Relaxed structures from a DFT study of HfBr4 adsorbed on hydroxylated anatase TiO2(001), with 4.7 terminal OH per nm²

They can include metastable forms and reference structures, such as a clean host or a free molecule. Learned potentials proposed many of the starting structures, and made any amorphous part.

A slab (Br4H12HfO78Ti36), relaxed in r2SCAN+rVV10 with the first 63 atoms held:
131
Lattice="11.3252 0 0 0 11.3252 0 0 0 33" pbc="T T F"
H 8.209 0.358 5
H 1.219 0.565 5.51
H 5.074 3.08 5.616
O 7.602 0.597 5.709
H 11.316 2.146 5.725
O 0.296 0.587 5.818
O 3.492 0.589 5.821
H 3.692 1.567 5.768
H 7.426 2.144 5.76
O 11.254 3.138 5.788
O 4.137 3.077 5.883
O 7.269 3.125 5.881
O 0.017 5.879 6.621
O 3.733 5.895 6.627
O 7.56 5.909 6.598
O 11.28 9.149 6.622
O 3.805 9.166 6.598
O 7.571 9.197 6.658
Ti 11.31 4.165 7.205
Ti 3.755 10.856 7.22
Ti 7.536 10.867 7.233
Ti 3.772 4.221 7.28
Ti 7.527 4.213 7.252
Ti 11.322 10.812 7.269
Ti -0.001 7.499 7.414
Ti 3.772 7.538 7.405
Ti 7.549 7.511 7.417
O 9.453 11.131 7.65
O 5.666 11.151 7.643
O 1.909 3.917 7.657
O 9.411 4.004 7.693
O 5.644 4.198 7.778
O 5.663 7.532 7.775
O 9.434 7.519 7.785
O 1.884 7.566 7.78
O 1.871 10.9 7.752
O 3.765 3.738 9.233
O 7.541 3.722 9.218
O 11.323 3.737 9.187
O 7.551 11.246 9.197
O 11.315 11.25 9.237
O 3.781 11.277 9.204
O 3.774 7.502 9.328
O 7.546 7.479 9.333
O 11.324 7.494 9.337
Ti 1.874 3.714 9.639
Ti 9.431 3.734 9.633
Ti 5.655 11.305 9.639
Ti 9.438 11.298 9.65
Ti 5.659 3.75 9.663
Ti 1.887 7.501 9.727
Ti 5.658 7.518 9.728
Ti 9.437 7.51 9.728
Ti 1.89 11.271 9.658
O 1.877 1.839 10.058
O 5.665 1.846 10.059
O 9.434 1.844 10.06
O 1.883 5.615 10.093
O 5.657 5.631 10.125
O 9.435 5.617 10.103
O 1.894 9.389 10.119
O 5.66 9.404 10.093
O 9.427 9.398 10.096
O 1.895 11.291 11.646
O 5.655 11.3 11.63
O 9.43 11.298 11.638
O 1.833 3.716 11.661
O 5.699 3.724 11.684
O 9.433 3.713 11.684
O 1.869 7.503 11.693
O 5.684 7.522 11.687
O 9.435 7.517 11.685
Ti 1.921 9.401 12.049
Ti 5.639 9.41 12.04
Ti 9.441 9.411 12.038
Ti 1.86 1.832 12.081
Ti 5.671 1.837 12.084
Ti 9.428 1.856 12.11
Ti 1.846 5.59 12.094
Ti 5.697 5.604 12.103
Ti 9.435 5.601 12.111
O 3.767 1.918 12.449
O 0.009 9.394 12.438
O 3.779 9.386 12.426
O 7.551 9.403 12.432
O 11.315 1.802 12.549
O 3.77 5.643 12.471
O 7.558 5.623 12.532
O 11.312 5.628 12.526
O 7.537 1.811 12.564
O 1.876 5.733 14.049
O 5.662 5.795 14.045
O 9.434 5.851 14.048
O 5.654 9.417 13.983
O 9.441 9.448 13.994
O 1.913 9.48 14.004
O 1.92 1.645 14.067
O 5.598 1.63 14.086
O 9.432 1.675 14.095
Ti 0.015 9.394 14.34
Ti 7.545 9.381 14.337
Ti 3.763 2.125 14.393
Ti 3.766 5.744 14.399
Ti 3.778 9.212 14.415
Ti 7.532 1.408 14.536
Ti 11.318 1.412 14.527
Ti 7.554 6.032 14.533
Ti 11.313 6.036 14.533
O 3.784 3.816 14.583
O 3.728 7.535 14.918
O 0.036 7.762 15.097
O 7.544 7.755 15.103
O 0.019 11.08 15.116
O 7.512 11.071 15.113
O 3.876 10.43 15.782
O 0.062 2.444 16.048
O 7.531 5.009 15.956
O 11.288 5.026 15.96
O 7.484 2.425 16.055
H 7.545 4.026 16.097
H 11.286 4.04 16.083
O 3.946 5.536 16.5
H 0.641 2.148 16.765
H 7.215 1.977 16.879
H 4.257 4.717 16.905
Br 3.552 1.953 17.002
H 4.263 6.304 17.01
Hf 4.278 10.646 17.635
Br 5.208 8.31 17.99
Br 6.397 0.411 18.521
Br 2.244 10.489 19.04

A slab (Br4H12HfO78Ti36), relaxed in r2SCAN+rVV10 with the first 63 atoms held:
131
Lattice="11.3252 0 0 0 11.3252 0 0 0 33" pbc="T T F"
H 8.209 0.358 5
H 1.219 0.565 5.51
H 5.074 3.08 5.616
O 7.602 0.597 5.709
H 11.316 2.146 5.725
O 0.296 0.587 5.818
O 3.492 0.589 5.821
H 3.692 1.567 5.768
H 7.426 2.144 5.76
O 11.254 3.138 5.788
O 4.137 3.077 5.883
O 7.269 3.125 5.881
O 0.017 5.879 6.621
O 3.733 5.895 6.627
O 7.56 5.909 6.598
O 11.28 9.149 6.622
O 3.805 9.166 6.598
O 7.571 9.197 6.658
Ti 11.31 4.165 7.205
Ti 3.755 10.856 7.22
Ti 7.536 10.867 7.233
Ti 3.772 4.221 7.28
Ti 7.527 4.213 7.252
Ti 11.322 10.812 7.269
Ti -0.001 7.499 7.414
Ti 3.772 7.538 7.405
Ti 7.549 7.511 7.417
O 9.453 11.131 7.65
O 5.666 11.151 7.643
O 1.909 3.917 7.657
O 9.411 4.004 7.693
O 5.644 4.198 7.778
O 5.663 7.532 7.775
O 9.434 7.519 7.785
O 1.884 7.566 7.78
O 1.871 10.9 7.752
O 3.765 3.738 9.233
O 7.541 3.722 9.218
O 11.323 3.737 9.187
O 7.551 11.246 9.197
O 11.315 11.25 9.237
O 3.781 11.277 9.204
O 3.774 7.502 9.328
O 7.546 7.479 9.333
O 11.324 7.494 9.337
Ti 1.874 3.714 9.639
Ti 9.431 3.734 9.633
Ti 5.655 11.305 9.639
Ti 9.438 11.298 9.65
Ti 5.659 3.75 9.663
Ti 1.887 7.501 9.727
Ti 5.658 7.518 9.728
Ti 9.437 7.51 9.728
Ti 1.89 11.271 9.658
O 1.877 1.839 10.058
O 5.665 1.846 10.059
O 9.434 1.844 10.06
O 1.883 5.615 10.093
O 5.657 5.631 10.125
O 9.435 5.617 10.103
O 1.894 9.389 10.119
O 5.66 9.404 10.093
O 9.427 9.398 10.096
O 1.801 3.736 11.648
O 9.403 11.279 11.634
O 9.521 3.738 11.657
O 5.661 3.76 11.655
O 1.944 7.496 11.682
O 5.662 7.502 11.69
O 9.383 7.505 11.683
O 1.924 11.278 11.659
O 5.655 11.29 11.658
Ti 1.93 9.41 12.041
Ti 5.658 9.424 12.035
Ti 9.395 9.412 12.031
Ti 9.41 1.847 12.095
Ti 1.908 1.852 12.103
Ti 5.655 1.87 12.113
Ti 1.839 5.589 12.057
Ti 5.663 5.607 12.082
Ti 9.493 5.582 12.059
O 3.756 1.925 12.431
O 7.558 1.921 12.416
O 3.808 9.399 12.45
O 7.513 9.408 12.445
O 11.323 9.379 12.426
O 0.004 1.736 12.495
O 3.786 5.522 12.53
O 7.542 5.528 12.526
O 0.001 5.718 12.483
O 9.446 1.783 14.029
O 5.663 1.944 14.032
O 1.838 5.734 14.039
O 1.881 9.384 14.01
O 9.436 9.426 14.001
O 1.858 1.877 14.082
O 9.494 5.707 14.053
O 5.662 5.882 14.245
O 5.657 9.157 14.209
Ti 11.323 9.415 14.327
Ti 3.648 5.703 14.425
Ti 7.681 5.698 14.418
Ti 3.698 9.54 14.418
Ti 7.62 9.532 14.409
Ti 0.017 1.48 14.468
Ti 7.564 1.77 14.534
O 3.82 11.287 14.478
O 7.421 11.277 14.508
Ti 3.789 1.794 14.561
Ti 0.004 6.062 14.57
O 3.819 7.527 14.71
O 7.507 7.529 14.694
O 3.756 3.83 14.929
O 7.549 3.814 14.891
O 0.006 11.111 15.034
O 11.306 7.774 15.116
Hf 5.665 7.548 15.662
H 7.367 3.768 15.846
H 3.92 3.785 15.888
O 11.143 2.517 15.996
O 0.042 5.079 16.012
H 0.025 4.079 16.089
O 3.877 1.752 16.38
O 7.723 1.775 16.373
H 10.303 2.383 16.459
H 7.58 0.946 16.846
H 3.981 0.921 16.861
Br 7.387 9.427 16.977
Br 3.966 9.456 16.974
Br 3.978 5.891 17.109
Br 7.378 5.866 17.085

A slab (Br4H12HfO78Ti36), relaxed in r2SCAN+rVV10 with the first 63 atoms held:
131
Lattice="11.3252 0 0 0 11.3252 0 0 0 33" pbc="T T F"
H 8.209 0.358 5
H 1.219 0.565 5.51
H 5.074 3.08 5.616
O 7.602 0.597 5.709
H 11.316 2.146 5.725
O 0.296 0.587 5.818
O 3.492 0.589 5.821
H 3.692 1.567 5.768
H 7.426 2.144 5.76
O 11.254 3.138 5.788
O 4.137 3.077 5.883
O 7.269 3.125 5.881
O 0.017 5.879 6.621
O 3.733 5.895 6.627
O 7.56 5.909 6.598
O 11.28 9.149 6.622
O 3.805 9.166 6.598
O 7.571 9.197 6.658
Ti 11.31 4.165 7.205
Ti 3.755 10.856 7.22
Ti 7.536 10.867 7.233
Ti 3.772 4.221 7.28
Ti 7.527 4.213 7.252
Ti 11.322 10.812 7.269
Ti -0.001 7.499 7.414
Ti 3.772 7.538 7.405
Ti 7.549 7.511 7.417
O 9.453 11.131 7.65
O 5.666 11.151 7.643
O 1.909 3.917 7.657
O 9.411 4.004 7.693
O 5.644 4.198 7.778
O 5.663 7.532 7.775
O 9.434 7.519 7.785
O 1.884 7.566 7.78
O 1.871 10.9 7.752
O 3.765 3.738 9.233
O 7.541 3.722 9.218
O 11.323 3.737 9.187
O 7.551 11.246 9.197
O 11.315 11.25 9.237
O 3.781 11.277 9.204
O 3.774 7.502 9.328
O 7.546 7.479 9.333
O 11.324 7.494 9.337
Ti 1.874 3.714 9.639
Ti 9.431 3.734 9.633
Ti 5.655 11.305 9.639
Ti 9.438 11.298 9.65
Ti 5.659 3.75 9.663
Ti 1.887 7.501 9.727
Ti 5.658 7.518 9.728
Ti 9.437 7.51 9.728
Ti 1.89 11.271 9.658
O 1.877 1.839 10.058
O 5.665 1.846 10.059
O 9.434 1.844 10.06
O 1.883 5.615 10.093
O 5.657 5.631 10.125
O 9.435 5.617 10.103
O 1.894 9.389 10.119
O 5.66 9.404 10.093
O 9.427 9.398 10.096
O 9.401 3.733 11.638
O 5.643 11.289 11.629
O 9.466 11.295 11.641
O 1.942 3.733 11.657
O 5.64 3.738 11.685
O 1.902 7.498 11.691
O 5.656 7.523 11.691
O 9.407 7.498 11.699
O 1.85 11.28 11.656
Ti 5.676 9.417 12.049
Ti 1.862 1.85 12.095
Ti 5.575 1.844 12.062
Ti 9.544 1.864 12.057
Ti 1.93 5.599 12.097
Ti 5.651 5.614 12.096
Ti 9.419 5.59 12.085
Ti 1.832 9.411 12.068
Ti 9.411 9.418 12.059
O 7.554 1.798 12.405
O 0.013 1.893 12.437
O 11.295 9.358 12.448
O 3.758 1.779 12.481
O 0.003 5.585 12.5
O 7.532 5.65 12.525
O 3.803 5.671 12.548
O 3.76 9.448 12.462
O 7.528 9.454 12.467
O 1.903 1.754 14.043
O 5.642 1.761 14.004
O 9.444 1.924 14.041
O 5.673 9.326 14.013
O 1.86 9.354 14.039
O 9.387 9.43 13.997
O 9.402 5.476 14.061
O 1.927 5.734 14.066
O 5.68 5.75 14.133
Ti 7.586 1.739 14.222
Ti 3.743 9.423 14.342
Ti 0.009 5.711 14.413
Ti 11.264 9.331 14.401
Ti 7.513 9.548 14.445
Ti 3.761 1.468 14.509
Ti 7.568 5.734 14.492
Ti 3.774 6.054 14.545
Ti 0.025 1.64 14.622
O 11.258 7.502 14.698
O 0.001 11.199 14.678
O 7.572 11.313 14.786
O 7.317 3.618 14.903
O 0.152 3.834 14.941
O 7.861 7.534 15.034
O 3.772 7.714 15.103
O 3.79 11.072 15.08
H 6.38 3.619 15.155
O 3.83 2.49 15.939
H 0.071 3.719 15.901
H 3.731 3.461 16.115
O 3.769 5.063 16.11
O 11.241 1.834 16.447
O 7.65 5.636 16.515
H 7.831 4.792 16.942
H 11.159 1.037 16.981
H 3.743 5.509 16.963
Hf 8.567 7.427 17.001
Br 10.412 9.373 17.048
Br 6.781 9.398 17.053
Br 10.723 5.84 17.187
Br 8.049 7.088 19.426

A slab (Br4H12HfO78Ti36), relaxed in r2SCAN+rVV10 with the first 63 atoms held:
131
Lattice="11.3252 0 0 0 11.3252 0 0 0 33" pbc="T T F"
H 8.209 0.358 5
H 1.219 0.565 5.51
H 5.074 3.08 5.616
O 7.602 0.597 5.709
H 11.316 2.146 5.725
O 0.296 0.587 5.818
O 3.492 0.589 5.821
H 3.692 1.567 5.768
H 7.426 2.144 5.76
O 11.254 3.138 5.788
O 4.137 3.077 5.883
O 7.269 3.125 5.881
O 0.017 5.879 6.621
O 3.733 5.895 6.627
O 7.56 5.909 6.598
O 11.28 9.149 6.622
O 3.805 9.166 6.598
O 7.571 9.197 6.658
Ti 11.31 4.165 7.205
Ti 3.755 10.856 7.22
Ti 7.536 10.867 7.233
Ti 3.772 4.221 7.28
Ti 7.527 4.213 7.252
Ti 11.322 10.812 7.269
Ti -0.001 7.499 7.414
Ti 3.772 7.538 7.405
Ti 7.549 7.511 7.417
O 9.453 11.131 7.65
O 5.666 11.151 7.643
O 1.909 3.917 7.657
O 9.411 4.004 7.693
O 5.644 4.198 7.778
O 5.663 7.532 7.775
O 9.434 7.519 7.785
O 1.884 7.566 7.78
O 1.871 10.9 7.752
O 3.765 3.738 9.233
O 7.541 3.722 9.218
O 11.323 3.737 9.187
O 7.551 11.246 9.197
O 11.315 11.25 9.237
O 3.781 11.277 9.204
O 3.774 7.502 9.328
O 7.546 7.479 9.333
O 11.324 7.494 9.337
Ti 1.874 3.714 9.639
Ti 9.431 3.734 9.633
Ti 5.655 11.305 9.639
Ti 9.438 11.298 9.65
Ti 5.659 3.75 9.663
Ti 1.887 7.501 9.727
Ti 5.658 7.518 9.728
Ti 9.437 7.51 9.728
Ti 1.89 11.271 9.658
O 1.877 1.839 10.058
O 5.665 1.846 10.059
O 9.434 1.844 10.06
O 1.883 5.615 10.093
O 5.657 5.631 10.125
O 9.435 5.617 10.103
O 1.894 9.389 10.119
O 5.66 9.404 10.093
O 9.427 9.398 10.096
O 1.851 3.717 11.646
O 5.673 11.299 11.631
O 9.445 11.291 11.629
O 5.735 3.721 11.678
O 9.406 3.718 11.662
O 1.929 7.501 11.695
O 5.632 7.529 11.699
O 9.419 7.511 11.695
O 1.855 11.295 11.657
Ti 9.457 9.411 12.045
Ti 1.862 1.849 12.074
Ti 9.423 1.846 12.065
Ti 5.707 1.85 12.086
Ti 2.007 5.596 12.084
Ti 5.654 5.606 12.12
Ti 9.357 5.592 12.072
Ti 1.869 9.401 12.068
Ti 5.614 9.416 12.062
O 11.318 5.662 12.423
O 7.542 9.391 12.448
O 7.579 1.766 12.524
O 11.294 1.815 12.51
O 3.779 1.854 12.483
O 3.804 5.564 12.455
O 7.551 5.685 12.524
O 11.31 9.361 12.47
O 3.751 9.467 12.466
O 5.703 1.768 14.047
O 1.856 1.887 14.025
O 1.912 5.641 14.044
O 1.843 9.399 14.008
O 5.651 9.457 14.027
O 9.452 9.528 13.998
O 9.449 1.768 14.098
O 9.435 5.57 14.066
O 5.682 5.724 14.076
Ti 11.313 5.739 14.238
Ti 7.523 9.397 14.33
Ti 3.765 1.748 14.396
Ti 11.285 9.271 14.442
Ti 3.714 9.489 14.413
Ti 7.534 1.446 14.536
Ti 11.288 1.738 14.486
Ti 3.799 5.876 14.629
Ti 7.539 5.997 14.55
O 3.814 7.638 14.742
O 11.319 7.5 14.77
O 3.788 11.299 14.76
O 3.857 3.623 14.923
O 0.2 3.817 14.891
H 1.165 3.802 15.016
O 7.61 7.735 15.046
O 0.274 11.266 15.039
O 7.553 11.112 15.091
H 3.89 3.755 15.884
O 7.544 5.043 16.026
O 7.539 2.437 16.096
H 7.521 4.062 16.163
O 3.686 5.609 16.445
O 11.159 1.791 16.513
H 7.694 1.992 16.936
Hf 0.846 0.06 17.05
H 11.204 2.639 16.967
H 3.649 6.383 17.017
Br 10.419 9.398 17.038
Br 2.71 9.465 17.067
Br 2.948 1.689 17.178
Br 0.294 0.42 19.465

A slab (H12O78Ti36), relaxed in r2SCAN+rVV10 with the first 63 atoms held:
126
Lattice="11.3252 0 0 0 11.3252 0 0 0 29" pbc="T T F"
H 8.209 0.358 5
H 1.219 0.565 5.51
H 5.074 3.08 5.616
O 7.602 0.597 5.709
H 11.316 2.146 5.725
O 0.296 0.587 5.818
O 3.492 0.589 5.821
H 3.692 1.567 5.768
H 7.426 2.144 5.76
O 11.254 3.138 5.788
O 4.137 3.077 5.883
O 7.269 3.125 5.881
O 0.017 5.879 6.621
O 3.733 5.895 6.627
O 7.56 5.909 6.598
O 11.28 9.149 6.622
O 3.805 9.166 6.598
O 7.571 9.197 6.658
Ti 11.31 4.165 7.205
Ti 3.755 10.856 7.22
Ti 7.536 10.867 7.233
Ti 3.772 4.221 7.28
Ti 7.527 4.213 7.252
Ti 11.322 10.812 7.269
Ti -0.001 7.499 7.414
Ti 3.772 7.538 7.405
Ti 7.549 7.511 7.417
O 9.453 11.131 7.65
O 5.666 11.151 7.643
O 1.909 3.917 7.657
O 9.411 4.004 7.693
O 5.644 4.198 7.778
O 5.663 7.532 7.775
O 9.434 7.519 7.785
O 1.884 7.566 7.78
O 1.871 10.9 7.752
O 3.765 3.738 9.233
O 7.541 3.722 9.218
O 11.323 3.737 9.187
O 7.551 11.246 9.197
O 11.315 11.25 9.237
O 3.781 11.277 9.204
O 3.774 7.502 9.328
O 7.546 7.479 9.333
O 11.324 7.494 9.337
Ti 1.874 3.714 9.639
Ti 9.431 3.734 9.633
Ti 5.655 11.305 9.639
Ti 9.438 11.298 9.65
Ti 5.659 3.75 9.663
Ti 1.887 7.501 9.727
Ti 5.658 7.518 9.728
Ti 9.437 7.51 9.728
Ti 1.89 11.271 9.658
O 1.877 1.839 10.058
O 5.665 1.846 10.059
O 9.434 1.844 10.06
O 1.883 5.615 10.093
O 5.657 5.631 10.125
O 9.435 5.617 10.103
O 1.894 9.389 10.119
O 5.66 9.404 10.093
O 9.427 9.398 10.096
O 1.883 11.287 11.65
O 5.652 11.297 11.629
O 9.431 11.294 11.633
O 1.878 3.709 11.672
O 5.662 3.717 11.692
O 9.434 3.713 11.681
O 1.885 7.502 11.683
O 5.657 7.523 11.683
O 9.431 7.512 11.68
Ti 1.879 9.403 12.037
Ti 5.653 9.418 12.027
Ti 9.427 9.412 12.026
Ti 1.879 1.853 12.091
Ti 5.656 1.858 12.092
Ti 9.432 1.862 12.092
Ti 1.888 5.601 12.12
Ti 5.663 5.613 12.128
Ti 9.437 5.604 12.121
O 3.766 9.366 12.428
O 7.54 9.375 12.421
O 11.316 9.363 12.424
O 3.768 1.79 12.529
O 7.545 1.784 12.532
O 11.317 1.784 12.534
O 0 5.576 12.546
O 3.776 5.575 12.551
O 7.551 5.581 12.551
O 1.889 5.967 14.027
O 5.665 5.985 14.034
O 9.441 5.973 14.027
O 1.876 9.488 13.986
O 5.653 9.502 13.976
O 9.427 9.497 13.974
O 1.88 1.722 14.087
O 5.653 1.713 14.084
O 9.43 1.731 14.094
Ti 3.766 9.424 14.342
Ti 7.54 9.431 14.338
Ti 11.313 9.421 14.339
Ti 0.009 1.44 14.511
Ti 3.783 1.439 14.505
Ti 7.561 1.444 14.507
Ti 0.002 6.104 14.512
Ti 3.777 6.108 14.515
Ti 7.555 6.116 14.516
O 3.769 7.829 15.144
O 7.548 7.837 15.142
O 11.315 7.826 15.14
O 3.747 11.113 15.117
O 7.532 11.115 15.118
O 11.3 11.112 15.114
O 0.02 5.044 15.899
O 3.799 5.049 15.902
O 7.577 5.062 15.908
O 3.778 2.479 16.049
O 7.511 2.492 16.043
H 0.054 4.056 16.013
H 3.83 4.06 16.007
H 7.603 4.071 16.008
O 0.01 2.473 16.06
H 6.769 2.327 16.639
H 3.078 2.284 16.685
H 10.659 2.262 16.715
